Relaxed structures: Fm-3m PbSe(100) on I4/mmm Ba2ZnN2(001)

1 cell of PbSe(100) on 1 of Ba2ZnN2(001), with [01-1] along [010]; the film is strained by −4.6% and −4.6% in the plane and +1.1% along its normal. The learned potential PET-MAD placed the film on the substrate, for up to three pairs of terminations. DFT then relaxed up to 6 Å on each side of the interface, with the rest of the substrate held and the rest of the film rigid, and the same atoms of each slab alone.

The interface (8 Ba, 8 N, 8 Pb, 8 Se and 4 Zn atoms), relaxed in r2SCAN+rVV10:
36
Lattice="4.1458 0 0 0 4.1458 0 0 0 61.44" pbc="T T F"
Ba 0.011 4.144 6.71
N 2.083 2.071 7.098
Zn 2.076 2.073 8.903
N 2.069 2.079 10.72
Ba 4.143 4.145 10.861
Ba 2.073 2.073 13.295
N 0 0 13.477
Zn 0 0 15.301
N 0 0 17.125
Ba 2.073 2.073 17.307
Ba 0 0 19.752
N 2.073 2.073 19.934
Zn 2.073 2.073 21.758
N 2.073 2.073 23.582
Ba 0 0 23.764
Ba 2.072 2.078 26.191
N 0.003 4.142 26.4
Zn 4.14 0.025 28.214
N 4.128 0.064 30.038
Ba 2.064 2.113 30.126
Pb 4.136 0.046 32.679
Se 2.065 2.116 33.176
Se 4.135 0.051 36.102
Pb 2.062 2.125 36.234
Pb 4.135 0.051 39.239
Se 2.062 2.124 39.239
Se 4.135 0.051 42.346
Pb 2.062 2.124 42.346
Pb 4.135 0.051 45.454
Se 2.062 2.124 45.454
Se 4.135 0.051 48.561
Pb 2.062 2.124 48.561
Pb 4.136 0.051 51.761
Se 2.064 2.123 51.781
Se 4.133 0.058 54.699
Pb 2.057 2.129 54.731

The strained slab of Fm-3m PbSe(100) alone (8 Pb and 8 Se atoms), relaxed in r2SCAN+rVV10:
16
Lattice="4.1458 0 0 0 4.1458 0 0 0 35.84" pbc="T T F"
Pb 4.138 0.064 7.09
Se 2.068 2.136 7.118
Se 4.137 0.062 10.042
Pb 2.064 2.136 10.06
Pb 4.136 0.061 13.257
Se 2.063 2.134 13.257
Se 4.136 0.061 16.365
Pb 2.063 2.134 16.365
Pb 4.136 0.061 19.472
Se 2.063 2.134 19.472
Se 4.136 0.061 22.579
Pb 2.063 2.134 22.579
Pb 4.136 0.06 25.779
Se 2.065 2.133 25.799
Se 4.133 0.067 28.717
Pb 2.058 2.138 28.75
